Relaxed structures: F-43m BN(110) on P-3m1 HfS2(0001)

5 cells of BN(110) on 4 of HfS2(0001), with [001] along [11-20]; the film is strained by +0.5% and −1.5% in the plane and +0.0% along its normal. The learned potential PET-MAD placed the film on the substrate, for up to three pairs of terminations. DFT then relaxed up to 6 Å on each side of the interface, with the rest of the substrate held and the rest of the film rigid, and the same atoms of each slab alone.

The strained slab of F-43m BN(110) alone (55 B and 55 N atoms), relaxed in r2SCAN+rVV10:
110
Lattice="3.6298 0 0 0 12.5741 0 0 0 25.92" pbc="T T F"
N 2.446 0.901 6.585
N 2.447 3.418 6.587
N 2.449 5.932 6.587
N 2.449 8.447 6.587
N 2.448 10.961 6.589
B 3.119 2.159 6.798
B 3.123 4.675 6.798
B 3.121 7.19 6.801
B 3.124 9.704 6.8
B 3.122 12.219 6.798
B 1.478 0.903 7.802
N 0.595 2.16 7.825
B 1.478 3.417 7.802
N 0.598 4.676 7.827
B 1.479 5.933 7.802
N 0.597 7.189 7.828
B 1.48 8.445 7.802
N 0.598 9.702 7.831
B 1.478 10.96 7.804
N 0.597 12.22 7.827
N 2.392 0.901 9.137
B 3.297 2.159 9.149
N 2.393 3.417 9.136
B 3.298 4.673 9.148
N 2.394 5.93 9.136
B 3.298 7.186 9.149
N 2.396 8.444 9.137
B 3.297 9.703 9.149
N 2.395 10.96 9.137
B 3.297 12.219 9.149
B 1.493 0.903 10.406
N 0.585 2.16 10.406
B 1.493 3.418 10.406
N 0.585 4.675 10.406
B 1.493 5.933 10.406
N 0.585 7.19 10.406
B 1.493 8.447 10.406
N 0.585 9.705 10.406
B 1.493 10.962 10.406
N 0.585 12.22 10.406
N 2.4 0.903 11.684
B 3.308 2.16 11.683
N 2.4 3.418 11.684
B 3.308 4.675 11.683
N 2.4 5.933 11.684
B 3.308 7.19 11.683
N 2.4 8.447 11.684
B 3.308 9.705 11.683
N 2.4 10.962 11.684
B 3.308 12.22 11.683
B 1.493 0.903 12.96
N 0.585 2.16 12.961
B 1.493 3.418 12.96
N 0.585 4.675 12.961
B 1.493 5.933 12.96
N 0.585 7.19 12.961
B 1.493 8.447 12.96
N 0.585 9.705 12.961
B 1.493 10.962 12.96
N 0.585 12.22 12.961
N 2.4 0.903 14.238
B 3.308 2.16 14.237
N 2.4 3.418 14.238
B 3.308 4.675 14.237
N 2.4 5.933 14.238
B 3.308 7.19 14.237
N 2.4 8.447 14.238
B 3.308 9.705 14.237
N 2.4 10.962 14.238
B 3.308 12.22 14.237
B 1.493 0.903 15.514
N 0.585 2.16 15.514
B 1.493 3.418 15.514
N 0.585 4.675 15.514
B 1.493 5.933 15.514
N 0.585 7.19 15.514
B 1.493 8.447 15.514
N 0.585 9.705 15.514
B 1.493 10.962 15.514
N 0.585 12.22 15.514
N 2.397 0.903 16.782
B 3.304 2.161 16.764
N 2.397 3.418 16.782
B 3.304 4.675 16.764
N 2.397 5.933 16.782
B 3.304 7.19 16.764
N 2.397 8.448 16.782
B 3.304 9.705 16.764
N 2.397 10.962 16.782
B 3.304 12.22 16.764
B 1.488 0.903 18.105
N 0.605 2.16 18.088
B 1.488 3.418 18.105
N 0.605 4.675 18.088
B 1.488 5.933 18.105
N 0.605 7.19 18.088
B 1.488 8.448 18.105
N 0.605 9.705 18.088
B 1.488 10.963 18.105
N 0.605 12.22 18.088
B 3.118 2.161 19.107
B 3.118 4.676 19.107
B 3.118 7.19 19.107
B 3.118 9.705 19.107
B 3.118 12.22 19.107
N 2.451 0.903 19.33
N 2.451 3.418 19.33
N 2.451 5.933 19.33
N 2.451 8.448 19.33
N 2.451 10.963 19.33
